Relaxed surfaces of Ag2ZnSnTe4 (I-4)

Miller indices refer to the conventional cell with roughly a = 6.5 Å, c = 12.8 Å. A slab's termination, or an adsorbate's site, needn't be the most stable one. Unless it was free, the lattice is the bulk crystal's, which may come from another functional.

A (110) slab (12 Ag, 6 Sn, 24 Te and 6 Zn atoms), relaxed in r2SCAN+rVV10:
48
Lattice="9.0344 0 0 0 12.38 0 0 0 27.9591" pbc="T T F"
Te 6.854 4.712 7.123
Te 2.527 4.568 7.275
Ag 0.174 5.724 7.948
Zn 4.74 5.75 8.005
Sn 6.825 9.753 9.062
Te 0.029 1.403 9.242
Ag 6.83 3.098 9.33
Te 4.617 7.898 9.414
Te 4.578 1.412 9.472
Sn 2.268 2.98 9.539
Te 8.924 7.815 9.645
Ag 2.264 9.007 10.087
Ag 4.552 6.265 11.638
Zn 4.65 0.105 11.719
Ag 8.906 0.16 11.658
Te 2.216 4.75 11.729
Te 6.847 4.693 11.652
Zn 9.028 6.192 11.715
Te 6.711 10.868 11.721
Te 2.308 11.116 11.797
Ag 2.254 3.127 13.948
Te 9.033 7.713 13.896
Te 4.519 1.526 13.957
Sn 6.773 3.175 13.983
Te 4.516 7.716 14.003
Ag 6.78 9.317 14.011
Sn 2.261 9.365 13.976
Te 0.001 1.523 14.063
Zn 0.007 0.002 16.244
Te 2.323 4.678 16.238
Te 6.727 4.926 16.162
Zn 4.385 6.295 16.24
Te 6.818 10.94 16.23
Ag 4.483 0.075 16.321
Ag 0.128 6.35 16.302
Te 2.188 10.883 16.307
Ag 6.771 2.817 17.872
Te 0.11 1.625 18.314
Sn 6.766 9.17 18.42
Te 4.417 1.708 18.545
Te 4.457 7.602 18.488
Ag 2.204 9.288 18.629
Te 9.006 7.593 18.717
Sn 2.209 3.563 18.897
Zn 4.294 11.94 19.954
Ag 8.861 11.914 20.011
Te 6.507 10.758 20.684
Te 2.18 10.902 20.836
